Relaxed surfaces of Y3C4 (P4/mnc)

Miller indices refer to the conventional cell with roughly a = 8.1 Å, c = 16.0 Å. A slab's termination, or an adsorbate's site, needn't be the most stable one. Unless it was free, the lattice is the bulk crystal's, which may come from another functional.

A (310) slab (160 C and 120 Y atoms), relaxed in r2SCAN:
280
Lattice="16.0019 0 0 0 25.6712 0 0 0 27.1499" pbc="T T F"
Y 5.762 21.465 7.824
Y 10.24 21.465 7.824
C 8.001 21.325 7.973
Y 5.769 25.146 8.291
Y 10.233 25.146 8.291
C 8.001 25.292 8.519
C 5.449 15.787 8.824
C 10.553 15.787 8.824
Y 8.001 15.745 8.89
C 4.175 15.645 9.133
C 11.827 15.645 9.133
C 5.335 19.579 9.331
C 10.667 19.579 9.331
Y 8.001 19.519 9.422
C 7.371 10.186 9.483
C 8.631 10.186 9.483
C 4.071 19.989 9.495
C 11.931 19.989 9.495
C 0.635 23.074 9.509
C 5.458 23.105 9.544
C 10.544 23.105 9.544
C 15.367 23.074 9.509
C 2.674 0.032 9.741
C 13.328 0.032 9.741
C 2.498 5.178 9.726
C 13.504 5.178 9.726
Y 2.3 7.728 9.705
Y 13.702 7.728 9.705
Y 2.275 12.737 9.728
Y 13.727 12.737 9.728
C 2.946 15.388 9.664
C 13.056 15.388 9.664
Y 2.32 17.895 9.717
Y 13.681 17.895 9.717
Y 8.001 23.098 9.712
Y 0 0.045 9.787
C 0 2.516 9.807
Y 0 5.141 9.826
Y 0 10.226 9.784
C 2.585 10.285 9.804
C 13.417 10.285 9.804
C 0 17.947 9.812
C 2.848 20.449 9.788
C 13.154 20.449 9.788
Y 3.001 23.113 9.832
Y 13.001 23.113 9.832
Y 2.381 2.626 9.857
Y 13.621 2.626 9.857
C 0 7.711 9.866
Y 4.964 10.178 9.93
Y 11.038 10.178 9.93
C 0 12.872 9.876
Y 0 15.367 9.945
Y 0 20.503 9.854
C 3.927 0.427 9.99
C 12.075 0.427 9.99
C 5.178 0.868 10.23
C 10.824 0.868 10.23
C 3.745 4.983 10.177
C 12.257 4.983 10.177
Y 8.001 0.961 10.422
Y 5.629 13.982 10.437
C 8.001 13.97 10.365
Y 10.372 13.982 10.437
Y 5.63 17.364 10.746
C 8.001 17.402 10.663
Y 10.372 17.364 10.746
Y 8.001 4.514 10.936
C 4.812 4.726 10.912
C 11.19 4.726 10.912
C 5.32 8.288 11.329
Y 8.001 8.336 11.297
C 10.682 8.288 11.329
Y 5.64 21.104 11.294
Y 10.362 21.104 11.294
C 8.001 20.987 11.387
C 4.072 8.043 11.742
C 11.93 8.043 11.742
C 5.242 11.801 11.74
Y 8.001 11.804 11.714
C 10.759 11.801 11.74
Y 5.668 24.612 11.718
Y 10.334 24.612 11.718
C 8.001 24.694 11.83
C 4.006 12.3 11.978
C 11.996 12.3 11.978
Y 5.02 2.602 12.202
Y 10.982 2.602 12.202
C 2.863 7.673 12.2
C 13.139 7.673 12.2
Y 2.331 10.226 12.202
Y 13.67 10.226 12.202
C 2.752 18.019 12.211
C 13.25 18.019 12.211
C 0 20.607 12.163
C 0 25.586 12.22
Y 2.363 0.112 12.271
Y 13.639 0.112 12.271
C 2.498 2.542 12.302
C 13.504 2.542 12.302
Y 0 2.584 12.281
C 7.324 2.611 12.257
C 8.678 2.611 12.257
Y 2.404 5.049 12.32
Y 13.598 5.049 12.32
C 0 5.171 12.31
C 0 10.244 12.304
C 2.792 12.758 12.294
C 13.21 12.758 12.294
C 0.67 15.395 12.303
Y 2.965 15.394 12.284
C 5.495 15.397 12.344
C 10.507 15.397 12.344
Y 13.037 15.394 12.284
C 15.332 15.395 12.303
Y 0 17.887 12.32
Y 0 23.14 12.301
C 2.752 23.132 12.3
C 13.25 23.132 12.3
Y 0 7.674 12.365
Y 0 12.878 12.352
Y 8.001 15.424 12.358
Y 2.359 20.548 12.404
Y 13.643 20.548 12.404
C 3.985 18.467 12.519
C 12.017 18.467 12.519
C 8.001 6.096 12.551
Y 5.603 6.203 12.802
Y 10.399 6.203 12.802
C 5.198 18.974 12.754
C 10.804 18.974 12.754
C 3.986 22.854 12.771
C 12.016 22.854 12.771
Y 8.001 19.052 12.881
C 8.001 9.775 13.17
C 5.205 22.671 13.292
C 10.797 22.671 13.292
Y 5.637 9.681 13.384
Y 10.365 9.681 13.384
Y 8.001 22.527 13.367
Y 8.001 0.577 13.783
Y 5.637 13.423 13.766
Y 10.365 13.423 13.766
C 5.205 0.433 13.858
C 10.797 0.433 13.858
C 8.001 13.329 13.98
Y 8.001 4.052 14.269
Y 5.603 16.901 14.348
Y 10.399 16.901 14.348
C 3.986 0.251 14.379
C 12.016 0.251 14.379
C 5.198 4.13 14.396
C 10.804 4.13 14.396
C 3.985 4.637 14.631
C 12.017 4.637 14.631
C 8.001 17.008 14.599
Y 2.359 2.556 14.746
Y 13.643 2.556 14.746
Y 0 5.217 14.83
C 0.67 7.709 14.847
C 5.495 7.707 14.806
Y 8.001 7.68 14.792
C 10.507 7.707 14.806
C 15.332 7.709 14.847
Y 0 10.226 14.798
C 0 12.86 14.846
Y 0 15.43 14.785
C 0 17.934 14.84
Y 2.404 18.055 14.83
Y 13.598 18.055 14.83
C 2.498 20.562 14.848
C 13.504 20.562 14.848
Y 0 25.635 14.849
C 2.752 25.643 14.85
C 13.25 25.643 14.85
C 2.752 5.085 14.939
C 13.25 5.085 14.939
Y 2.965 7.71 14.865
Y 13.037 7.71 14.865
C 2.792 10.346 14.856
C 13.21 10.346 14.856
Y 2.331 12.879 14.948
Y 13.67 12.879 14.948
C 2.863 15.431 14.95
C 13.139 15.431 14.95
Y 0 20.52 14.868
Y 5.02 20.502 14.948
C 7.324 20.493 14.893
C 8.678 20.493 14.893
Y 10.982 20.502 14.948
Y 2.363 22.992 14.879
Y 13.639 22.992 14.879
C 0 23.189 14.929
C 0 2.497 14.987
C 4.006 10.804 15.172
C 11.996 10.804 15.172
C 8.001 24.081 15.32
C 5.242 11.303 15.41
Y 8.001 11.3 15.436
C 10.759 11.303 15.41
C 4.072 15.061 15.408
C 11.93 15.061 15.408
Y 5.668 24.163 15.432
Y 10.334 24.163 15.432
C 8.001 2.117 15.762
C 5.32 14.817 15.821
C 10.682 14.817 15.821
Y 5.64 2 15.856
Y 10.362 2 15.856
Y 8.001 14.768 15.853
C 4.812 18.378 16.238
C 11.19 18.378 16.238
Y 8.001 18.59 16.214
Y 5.63 5.74 16.403
Y 10.372 5.74 16.403
C 8.001 5.703 16.487
Y 5.629 9.122 16.713
Y 10.372 9.122 16.713
Y 8.001 22.143 16.728
C 8.001 9.134 16.785
C 5.178 22.236 16.92
C 10.824 22.236 16.92
C 3.745 18.121 16.973
C 12.257 18.121 16.973
Y 0 7.737 17.205
Y 4.964 12.926 17.22
Y 11.038 12.926 17.22
C 3.927 22.677 17.16
C 12.075 22.677 17.16
Y 0 2.601 17.296
C 0 5.157 17.338
C 0 10.233 17.274
C 2.585 12.819 17.346
C 13.417 12.819 17.346
C 0 15.393 17.284
Y 0 17.963 17.324
Y 2.381 20.478 17.293
Y 13.621 20.478 17.293
C 0 20.588 17.343
Y 3.001 25.662 17.318
Y 13.001 25.662 17.318
Y 8.001 0.006 17.438
C 2.848 2.655 17.362
C 13.154 2.655 17.362
Y 2.32 5.209 17.433
Y 13.681 5.209 17.433
Y 2.275 10.367 17.422
Y 13.727 10.367 17.422
Y 0 12.878 17.366
Y 2.3 15.376 17.445
Y 13.702 15.376 17.445
C 2.498 17.926 17.424
C 13.504 17.926 17.424
Y 0 23.059 17.363
C 2.674 23.072 17.409
C 13.328 23.072 17.409
C 2.946 7.717 17.486
C 13.056 7.717 17.486
C 0.635 0.03 17.641
C 5.458 0 17.606
C 10.544 0 17.606
C 15.367 0.03 17.641
C 4.071 3.115 17.655
C 11.931 3.115 17.655
Y 8.001 3.585 17.728
C 7.371 12.918 17.667
C 8.631 12.918 17.667
C 5.335 3.525 17.819
C 10.667 3.525 17.819
C 4.175 7.459 18.017
C 11.827 7.459 18.017
C 5.449 7.317 18.326
C 10.553 7.317 18.326
Y 8.001 7.359 18.26
C 8.001 23.483 18.631
Y 5.769 23.629 18.859
Y 10.233 23.629 18.859
C 8.001 1.779 19.177
Y 5.762 1.639 19.326
Y 10.24 1.639 19.326

A (101) slab (80 C and 60 Y atoms), relaxed in r2SCAN with the first 60 atoms held:
140
Lattice="8.118 0 0 0 17.9433 0 0 0 29.9998" pbc="T T F"
C 4.059 7.544 11.937
C 0 16.516 11.937
Y 0.776 4.557 12.26
Y 3.283 13.529 12.26
C 5.631 1.346 12.45
C 6.546 10.317 12.45
Y 6.399 7.025 12.582
Y 5.778 15.996 12.582
C 3.2 4.18 13.004
C 0.859 13.152 13.004
Y 0 0.789 13.062
Y 4.059 9.761 13.062
C 0.797 7.065 13.457
C 3.262 16.037 13.457
Y 5.698 3.814 13.726
C 1.215 8.317 13.692
Y 6.478 12.785 13.726
C 2.844 17.288 13.692
C 2.487 0.624 13.872
Y 3.249 6.333 13.947
C 1.572 9.596 13.872
Y 0.81 15.304 13.947
C 0 2.884 14.125
C 4.059 11.856 14.125
C 0 4.041 14.712
C 4.059 13.013 14.712
Y 4.869 0.593 14.89
Y 7.308 9.564 14.89
C 5.631 6.301 14.964
C 6.546 15.272 14.964
Y 2.419 3.111 15.11
C 5.274 7.58 15.144
Y 1.64 12.083 15.11
C 6.903 16.552 15.144
C 4.856 8.831 15.379
C 7.321 17.803 15.379
C 4.918 2.745 15.833
Y 0 6.136 15.774
C 7.259 11.717 15.833
Y 4.059 15.107 15.774
Y 2.34 8.872 16.254
Y 1.719 17.844 16.254
C 2.487 5.579 16.386
C 1.572 14.551 16.386
Y 7.342 2.368 16.576
Y 4.835 11.34 16.576
C 0 8.353 16.899
C 4.059 17.324 16.899
Y 4.869 4.777 17.013
Y 7.308 13.749 17.013
C 1.586 2.015 17.272
C 2.844 6.48 17.312
C 2.473 10.986 17.272
C 1.215 15.452 17.312
Y 5.778 8.139 17.699
Y 6.399 17.111 17.699
C 7.321 4.815 17.893
C 4.856 13.786 17.893
Y 4.059 1.626 18.038
Y 0 10.598 18.038
Y 5.066 4.291 7.708
Y 7.111 13.263 7.708
C 7.012 2.562 8.06
C 5.165 11.533 8.06
C 6.431 1.394 8.157
C 5.746 10.366 8.157
C 7.37 3.836 8.281
C 4.807 12.807 8.281
Y 4.127 0.89 8.702
C 5.14 6.261 8.748
Y 8.05 9.862 8.702
C 7.037 15.233 8.748
Y 1.595 3.566 9.062
Y 2.464 12.537 9.062
C 1.78 0.511 9.396
C 2.279 9.482 9.396
C 4.007 3.057 9.537
Y 7.33 5.965 9.509
Y 4.744 8.39 9.45
C 0.052 12.029 9.537
Y 4.847 14.937 9.509
Y 7.433 17.362 9.45
C 1.511 5.595 10.219
C 2.548 14.567 10.219
C 1.218 1.321 10.265
C 2.84 10.292 10.265
Y 6.416 2.802 10.483
Y 5.761 11.773 10.483
C 7.282 8.519 10.606
C 4.895 17.49 10.606
Y 4.048 5.309 10.771
Y 0.011 14.281 10.771
C 0.749 2.292 11.062
Y 1.743 7.719 11.103
C 3.31 11.264 11.062
Y 2.315 16.691 11.103
C 5.288 0.466 11.502
C 6.889 9.437 11.502
C 6.512 4.917 11.596
C 5.665 13.888 11.596
Y 3.214 2.143 11.832
Y 0.845 11.114 11.832
C 3.269 7.428 18.176
C 0.79 16.4 18.176
Y 1.714 4.101 18.351
Y 2.345 13.073 18.351
C 6.832 5.771 18.723
C 5.345 14.742 18.723
C 6.493 1.193 18.959
Y 0.758 7.362 19.003
C 5.684 10.165 18.959
Y 3.301 16.334 19.003
C 4.104 3.815 19.294
C 8.073 12.787 19.294
Y 0.775 0.932 19.485
Y 3.284 9.903 19.485
C 6.466 6.699 19.61
C 5.71 15.671 19.61
Y 6.519 3.423 19.868
Y 5.658 12.395 19.868
Y 4.038 6.127 20.124
Y 0.021 15.098 20.124
C 3.233 0.363 20.468
C 0.876 3.274 20.531
C 0.826 9.334 20.468
C 3.183 12.246 20.531
C 1.194 4.537 20.828
Y 6.423 8.94 20.823
C 2.865 13.509 20.828
Y 5.754 17.912 20.823
C 1.645 5.783 20.946
C 2.414 14.754 20.946
Y 3.147 2.712 21.157
Y 0.912 11.684 21.157
C 4.109 8.155 21.417
C 8.067 17.126 21.417
C 0.086 0.239 22.139
Y 1.798 8.009 22.088
C 3.973 9.21 22.139
Y 2.261 16.98 22.088

A (311) slab (200 C and 150 Y atoms), relaxed in r2SCAN with the first 155 atoms held:
350
Lattice="17.9433 0 0 -6.9251 23.1864 0 0 0 29.1165" pbc="T T F"
C 4.931 14.71 11.921
Y -4.777 17.149 11.874
C 5.064 22.893 11.898
C 16.825 0.476 11.991
Y 0 2.842 12.024
Y 2.187 7.455 12.05
Y 6.604 16.728 11.995
C 7.734 19.099 11.974
Y 8.831 21.416 11.997
C 1.119 5.209 12.056
C 5.954 5.978 12.149
C 3.284 9.772 12.073
Y 4.414 12.143 12.052
C 6.088 14.161 12.126
C 10.738 0.073 12.208
Y 9.713 4.484 12.239
Y -2.148 11.722 12.173
Y 5.399 8.772 12.305
C -2.745 16.061 12.333
Y -3.352 20.316 12.324
C 2.245 1.775 12.422
Y 3.151 4.086 12.423
C 4.674 6.272 12.42
C 8.691 8.947 12.397
C 7.79 9.939 12.407
C 9.112 15.615 12.434
Y -5.891 22.796 12.367
C 6.861 10.901 12.494
Y 8.182 13.165 12.498
Y 9.804 18.11 12.485
C 11.299 20.244 12.507
Y -0.593 15.161 12.617
C 12.16 3.257 12.719
Y 4.462 0.722 12.816
Y 11.159 7.728 12.78
C -1.238 19.409 12.804
C 10.399 12.112 12.892
C 10.363 15.541 12.908
Y 0.833 18.328 13.067
C -5.744 19.502 13.166
C -0.368 22.913 13.188
C 13.646 6.592 13.277
Y 12.644 11.045 13.291
C 11.643 15.497 13.305
C 13.089 2.588 13.416
C 0.789 22.363 13.394
Y 6.513 3.762 13.515
C 14.925 6.548 13.674
C 14.889 9.978 13.69
C 8.583 2.68 13.778
Y -3.814 14.361 13.802
Y 2.883 21.368 13.766
C -4.815 18.832 13.862
Y 7.938 6.929 13.965
C 13.99 1.845 14.074
Y 15.485 3.979 14.097
C -1.766 6.475 14.148
Y -0.837 8.924 14.083
C 0.484 11.188 14.088
C 10.09 6.028 14.249
C -0.445 12.15 14.175
C -1.346 13.143 14.185
C 2.671 15.818 14.162
Y 4.194 18.003 14.159
C 5.101 20.314 14.16
Y 6.312 22.48 14.215
Y 10.698 1.773 14.258
Y 1.947 13.317 14.277
Y -2.368 17.606 14.343
Y 9.493 10.368 14.409
C 1.392 16.111 14.433
C -3.392 22.017 14.374
C 1.258 7.929 14.456
Y 2.931 9.947 14.53
C 4.061 12.318 14.509
Y 5.158 14.634 14.532
C 6.227 16.881 14.526
Y 16.458 0.674 14.584
C -0.389 2.991 14.608
Y 0.742 5.361 14.587
Y 7.345 19.247 14.558
C 8.464 21.614 14.591
Y 12.123 4.94 14.708
C 2.415 7.379 14.661
C 0.14 16.478 14.742
C -4.644 22.383 14.683
Y 1.726 1.991 14.84
Y -0.884 20.889 14.773
C 5.018 2.165 14.932
C 4.117 3.158 14.942
C 11.526 9.28 14.867
Y 10.919 13.535 14.858
Y 8.379 16.015 14.902
C 3.189 4.12 15.028
Y 4.509 6.384 15.033
C 5.439 8.833 14.968
Y 6.132 11.329 15.02
C 7.626 13.463 15.042
C 9.59 18.18 14.957
Y 10.496 20.491 14.958
C -5.923 22.677 14.954
Y 13.678 8.379 15.152
Y 7.486 0.947 15.315
C 13.033 12.628 15.339
C 1.562 19.662 15.254
C 6.727 5.33 15.427
C 6.691 8.76 15.442
Y 11.808 17.127 15.351
Y -2.84 11.546 15.602
C 8.527 12.721 15.7
C -4.041 16.131 15.723
Y 8.972 4.263 15.826
C 7.97 8.716 15.839
C 3.048 22.997 15.812
C -2.884 15.582 15.928
C 2.491 18.993 15.951
Y -4.085 20.167 16.05
C 11.217 3.197 16.224
C 4.328 22.953 16.209
Y 10.457 7.58 16.336
Y -0.789 14.586 16.3
C -2.015 19.085 16.312
C 9.456 12.051 16.397
Y 4.265 0.147 16.499
Y 13.434 2.143 16.618
C 14.755 4.407 16.623
C 3.392 18.25 16.609
Y 4.887 20.384 16.631
C 13.826 5.369 16.71
C 12.925 6.361 16.72
C -1.002 9.036 16.697
Y 0.522 11.222 16.693
C 1.428 13.533 16.694
Y 2.639 15.698 16.749
C 5.579 22.88 16.683
Y -1.726 6.536 16.811
Y 0.1 18.178 16.793
C -0.507 22.433 16.784
Y 5.821 3.586 16.943
Y 11.903 10.825 16.878
C 10.878 15.235 16.909
C 15.528 1.148 16.99
C 0.389 5.536 17.043
C -2.281 9.33 16.968
Y -0.742 3.165 17.064
Y 1.485 7.853 17.067
C 2.554 10.1 17.061
Y 3.673 12.466 17.093
C 4.791 14.832 17.125
Y 5.86 17.079 17.119
C 6.957 19.396 17.143
Y 8.087 21.766 17.121
C 16.685 0.598 17.196
C 9.627 15.602 17.218
Y 1.525 21.345 17.243
C 2.081 16.693 8.393
Y -4.066 17.168 8.475
C 2.968 15.772 8.619
C 11.469 0.056 8.736
C 3.464 19.763 8.656
Y -0.626 11.75 8.846
C 4.736 20.008 8.822
Y -2.586 20.485 8.896
C 9.912 20.788 8.871
Y 2.702 22.089 8.859
Y 10.755 4.567 9.021
Y 2.837 12.816 9.05
C 4.011 15.025 8.982
C -2.178 16.14 8.969
Y 4.833 17.531 8.982
Y 6.575 22.396 8.985
C 14.985 1.403 9.075
Y 0.498 8.317 9.096
C 6.047 19.858 9.079
C 13.948 2.25 9.152
C -0.816 6.103 9.151
C 1.327 10.707 9.158
Y 0.036 15.519 9.152
Y 16.031 3.776 9.274
Y 5.861 0.654 9.392
C 13.127 3.255 9.429
C 15.862 6.489 9.369
C 11.106 12.216 9.419
C 8.939 21.363 9.429
Y 17.173 0.485 9.531
Y 12.258 7.726 9.516
C 9.868 12.651 9.546
Y 1.478 18.694 9.512
C -0.623 19.707 9.497
C 0.35 2.652 9.563
Y 1.389 5.018 9.597
C 2.519 7.302 9.594
Y 3.645 9.588 9.575
Y 6.03 14.172 9.631
C 7.118 16.501 9.599
Y 8.053 18.82 9.589
C 4.83 11.891 9.652
Y 4.671 6.425 9.793
C 14.653 6.763 9.838
Y 13.321 11.238 9.838
Y 7.365 3.897 9.884
Y 6.792 10.782 9.851
C 8.604 12.962 9.924
Y 9.125 15.532 9.865
C 12.525 15.707 9.906
C 11.576 16.643 9.91
C 0.797 23.019 9.944
Y 2.425 1.727 9.98
C 3.877 3.874 9.955
C 5.901 8.553 10.011
Y 11.856 19.933 10.036
C -5.217 22.364 9.98
C -2.122 10.275 10.083
C 10.682 17.618 10.078
C -3.924 18.922 10.146
C 9.47 3.21 10.214
Y 11.353 1.646 10.292
C -3.94 22.322 10.324
Y 8.089 7.45 10.369
Y -3.097 14.616 10.419
C 4.821 3.147 10.535
C 10.246 6.584 10.535
C -2.619 22.314 10.631
C -0.579 13.364 10.673
C 11.438 5.983 10.839
C -1.237 9.534 10.752
Y -1.601 17.868 10.758
Y 10.166 10.607 11.016
C 0.72 13.341 11.039
C 12.374 9.448 11.061
C 5.794 2.447 11.178
C 0.526 16.73 11.185
Y 13.46 4.933 11.287
Y 2.876 15.705 11.349
Y -0.104 21.157 11.283
Y 11.59 13.72 11.364
C 4.231 17.884 11.45
C -0.459 8.706 11.474
C 1.97 13.253 11.495
Y 14.696 1.644 11.61
Y 1.221 10.775 11.579
C 13.737 12.718 11.599
C 3.243 18.788 11.635
Y 5.484 20.143 11.614
C 6.342 22.587 11.578
C 15.711 3.906 11.659
Y -1.091 6.084 11.698
Y 8.28 1.119 11.827
C 7.204 5.58 11.815
Y 14.514 8.539 11.753
C 2.374 19.773 11.779
C 14.41 9.73 17.296
Y 13.385 14.151 17.252
Y 7.138 6.746 17.379
Y 4.746 9.216 17.407
Y 9.103 18.416 17.433
C 12.34 18.645 17.42
C 7.891 2.592 17.484
C 5.905 11.409 17.458
Y 6.843 13.67 17.481
C 11.46 19.643 17.509
C 1.737 2.037 17.617
Y 2.451 4.53 17.566
C 3.869 6.744 17.567
C 8.356 15.878 17.56
C 10.489 20.569 17.631
Y 10.017 1.58 17.738
Y 8.136 10.344 17.825
Y -3.087 17.349 17.786
Y -6.116 22.789 17.766
C -2.175 12.887 17.897
C -3.78 21.74 17.933
C 2.974 1.954 18.116
Y 11.426 4.699 18.097
C 9.26 5.892 18.075
C 4.738 5.922 18.164
C 10.181 9.347 18.287
Y -1.623 20.626 18.343
C 4.248 1.908 18.545
C -1.188 12.196 18.529
C -0.564 16.144 18.497
C 11.384 8.761 18.591
Y 10.083 13.484 18.567
Y 13.527 7.856 18.715
C 5.621 5.163 18.808
C 0.756 16.157 18.812
Y 6.809 0.754 18.892
C 0.675 19.547 18.942
C 12.136 12.244 19.021
Y 2.847 18.55 19.036
C 15.689 6.767 19.108
C -0.265 11.464 19.135
Y 1.259 13.583 19.134
Y 11.671 16.644 19.129
C 4.06 20.842 19.07
C 13.096 2.315 19.21
C 6.934 8.527 19.247
C 2.03 16.086 19.169
C 3.149 21.809 19.216
C 2.207 22.749 19.22
Y 14.82 4.509 19.265
Y -1.001 8.888 19.334
Y 14.293 11.413 19.255
C -4.242 15.38 19.296
Y 5.578 22.954 19.267
Y 8.272 3.96 19.389
Y 15.594 1.139 19.488
C 11.816 2.633 19.539
C 16.785 3.417 19.453
C 1.12 8.037 19.525
Y 2.281 10.286 19.517
Y 6.633 19.653 19.53
C 7.595 21.962 19.517
Y 0.018 5.721 19.561
Y 9.362 7.57 19.61
C 3.341 12.66 19.561
Y 4.462 14.824 19.586
C -2.594 18.716 19.595
C 10.577 3.058 19.659
C 5.732 8.807 19.731
Y -2.208 14.645 19.691
Y -4.659 19.795 19.661
Y 5.572 11.507 19.84
C 8.516 11.904 19.779
C 6.006 16.975 19.845
C 4.922 17.61 19.851
Y 0.855 2.525 20.044
C 2.295 4.61 19.974
Y 3.144 6.987 20.005
C 4.472 9.203 19.957
C 7.708 12.938 19.96
C 6.733 13.857 20.014
C 8.654 18.547 20.018
Y -3.241 22.95 19.95
C 17.626 0.272 20.127
Y 10.812 10.725 20.118
Y 8.26 15.979 20.136
Y 9.869 20.972 20.114
C -1.078 22.227 20.113
C 10.476 15.024 20.231
Y -0.63 17.998 20.222
Y 4.483 3.689 20.287
C 9.976 18.502 20.261
C 11.241 18.763 20.397
C -6.194 22.721 20.499
Y 0.828 21.276 20.645
C -5.287 21.823 20.742
C 6.872 2.425 20.789
Y 12.46 14.036 20.764
C 6.556 3.413 21.499
